Relaxed point defects in CaV2O6 (C2/m)

Each is one defect in a periodic cell, named by the atoms that it adds and removes. Nearby atoms may have rearranged, and its site needn't be the most stable one. Unless it was free, the lattice is the bulk crystal's, which may come from another functional.

One V vacancy (Ca8O48V15, charge -6, atomic moments summing to 1 μB), loosely relaxed in r2SCAN:
71
Lattice="-7.2889 1.7897 6.6551 -6.7486 -3.5794 -6.5821 4.6792 -8.9486 -0.0243" pbc="T T T"
O -5.506 -5.655 -5.762
O -7.801 -3.537 -4.97
O -3.142 -9.053 -4.533
O -3.055 -5.438 -4.5
V -4.808 -8.953 -4.252
V -4.723 -5.386 -4.234
O -4.954 -3.619 -4.236
V -0.084 -10.781 -4.138
O -5.265 -10.714 -3.949
O -0.239 -8.846 -3.602
O -4.95 -7.264 -3.648
O -6.376 -8.968 -2.889
O -1.803 -7.179 -2.897
O -6.29 -5.46 -2.891
O -1.541 -10.664 -2.841
O -8.713 -3.445 -2.514
V -6.687 -10.731 -2.433
V -1.963 -9.047 -2.352
V -6.631 -7.071 -2.419
V -2.028 -5.45 -2.405
O -8.29 -7.13 -1.99
O 1.079 -7.064 -1.962
O -3.642 -5.274 -1.986
O -3.593 -9.136 -1.879
O -3.579 -1.908 -1.846
O -1.168 -8.861 -0.859
O -5.877 -7.17 -0.884
O -1.236 -5.522 -0.901
O -10.418 -5.215 -0.915
O -10.704 -1.825 -0.852
O -1.097 -1.638 -0.944
Ca -8.396 -3.577 -0.353
O -6.231 -3.532 -0.288
Ca -4.96 -5.215 -0.059
Ca -0.203 -3.599 -0.053
Ca -9.436 -7.143 0.025
Ca -4.888 -8.953 0.087
Ca 0.204 -7.255 0.149
Ca -4.895 -1.852 0.066
Ca -13.496 -1.804 0.157
O 1.261 -5.239 0.77
O -8.038 -8.711 0.908
O -3.413 -3.618 0.904
O -3.642 -7.14 0.956
O -8.109 -5.495 0.963
O -8.191 -1.67 1.016
O -3.64 -0.159 1.043
O -1.198 -7.057 1.92
O -1.051 -3.624 2.073
O -5.721 -5.311 2.152
O -5.799 -1.828 2.209
O -5.648 -8.926 2.283
V -2.789 -7.128 2.406
V -2.703 -3.557 2.441
V -2.473 -0.005 2.443
V -7.369 -5.4 2.483
V -7.438 -1.778 2.522
O -3.024 -5.366 2.929
O -7.707 -3.568 2.936
O -2.994 -1.848 2.874
O -7.626 0.036 2.986
O -4.592 0.008 3.737
O -4.405 -7.128 3.755
O -4.267 -3.579 3.833
O -8.92 -1.784 3.916
V -4.584 -5.346 4.279
V -4.582 -1.701 4.256
V -9.292 0.034 4.287
O -1.594 -7.041 4.478
O -6.177 -1.903 4.756
O -3.781 -5.446 5.759
